Relaxed crystal structures

In5As3Se3 (Pmm2), relaxed in r2SCAN:
{"group": "Pmm2", "cell": {"a": 4.246, "b": 12.705, "c": 6.048}, "sites": [["In", "1a", 0, 0, 0], ["In", "2g", 0, 0.3439, 0.0086], ["In", "2h", 0.5, 0.1707, 0.5039], ["As", "1c", 0.5, 0, 0.2559], ["As", "2g", 0, 0.1727, 0.7594], ["Se", "1b", 0, 0.5, 0.7493], ["Se", "2h", 0.5, 0.3474, 0.2773]]}

In5As3Se3 (Cm), relaxed in r2SCAN:
{"group": "Cm", "cell": {"a": 7.298, "b": 12.725, "c": 7.362, "beta": 109.63}, "sites": [["In", "4b", 0, 0.3424, 0], ["In", "2a", 0.4968, 0, 0.5372], ["In", "4b", 0.4919, 0.3335, 0.5174], ["As", "4b", 0.1103, 0.3342, 0.3831], ["As", "2a", 0.6774, 0, 0.9068], ["Se", "2a", 0.1116, 0, 0.3749], ["Se", "4b", 0.6127, 0.3421, 0.8966]]}

In5As3Se3 (Cm), relaxed in r2SCANh:
{"group": "Cm", "cell": {"a": 7.281, "b": 12.702, "c": 7.347, "beta": 109.63}, "sites": [["In", "4b", 0, 0.3425, 0], ["In", "2a", 0.4978, 0, 0.5369], ["In", "4b", 0.4919, 0.3334, 0.5168], ["As", "4b", 0.1105, 0.3342, 0.3827], ["As", "2a", 0.6763, 0, 0.9063], ["Se", "2a", 0.1125, 0, 0.3763], ["Se", "4b", 0.6132, 0.3413, 0.8955]]}

Zr18Se35 (P3m1), no spin, relaxed in r2SCAN:
{"group": "P3m1", "cell": {"a": 11.424, "c": 12.863}, "sites": [["Zr", "3d", 0.1253, 0.8747, 0.2337], ["Zr", "3d", 0.4448, 0.5552, 0.2577], ["Zr", "3d", 0.7772, 0.2228, 0.25], ["Zr", "3d", 0.1112, 0.8888, 0.7502], ["Zr", "3d", 0.4445, 0.5555, 0.749], ["Zr", "3d", 0.7777, 0.2223, 0.7495], ["Se", "1b", "1/3", "2/3", 0.3781], ["Se", "1c", "2/3", "1/3", 0.3727], ["Se", "6e", 0.3249, -0.0029, 0.3709], ["Se", "3d", 0.2293, 0.7707, 0.1215], ["Se", "3d", 0.5548, 0.4452, 0.1297], ["Se", "3d", 0.8919, 0.1081, 0.1324], ["Se", "1a", 0, 0, 0.8717], ["Se", "1b", "1/3", "2/3", 0.8705], ["Se", "1c", "2/3", "1/3", 0.871], ["Se", "6e", 0.3337, 0.0002, 0.8713], ["Se", "3d", 0.222, 0.778, 0.628], ["Se", "3d", 0.5556, 0.4444, 0.6276], ["Se", "3d", 0.889, 0.111, 0.6282]]}

SbAsSe3 (Pnma), relaxed in r2SCAN:
{"group": "Pnma", "cell": {"a": 9.868, "b": 3.883, "c": 14.052}, "sites": [["Sb", "4c", 0.0289, 0.25, 0.1311], ["As", "4c", 0.148, 0.25, 0.558], ["Se", "4c", 0.1623, 0.25, 0.9713], ["Se", "4c", 0.3013, 0.25, 0.7047], ["Se", "4c", 0.4953, 0.25, 0.1207]]}

Sb2AsSe2 (C2/m), relaxed in r2SCAN:
{"group": "C2/m", "cell": {"a": 11.36, "b": 4.042, "c": 13.269, "beta": 114.64}, "sites": [["Sb", "4i", 0.0912, 0, 0.3982], ["Sb", "4i", 0.2924, 0, 0.8374], ["As", "4i", 0.1133, 0, 0.0136], ["Se", "4i", 0.3288, 0, 0.4243], ["Se", "4i", 0.4771, 0, 0.7681]]}

Bi4As2Se3 (P-3m1), relaxed in r2SCAN:
{"group": "P-3m1", "cell": {"a": 4.192, "c": 17.076}, "sites": [["Bi", "2c", 0, 0, 0.3218], ["Bi", "2d", "1/3", "2/3", 0.1138], ["As", "2d", "1/3", "2/3", 0.7938], ["Se", "1a", 0, 0, 0], ["Se", "2d", "1/3", "2/3", 0.4108]]}

Bi4As2Se3 (P-3m1), relaxed in r2SCAN:
{"group": "P-3m1", "cell": {"a": 4.16, "c": 17.805}, "sites": [["Se", "1a", 0, 0, 0], ["Bi", "2d", "1/3", "2/3", 0.108], ["Se", "2d", "1/3", "2/3", 0.8043], ["Bi", "2c", 0, 0, 0.3566], ["As", "2d", "1/3", "2/3", 0.4377]]}
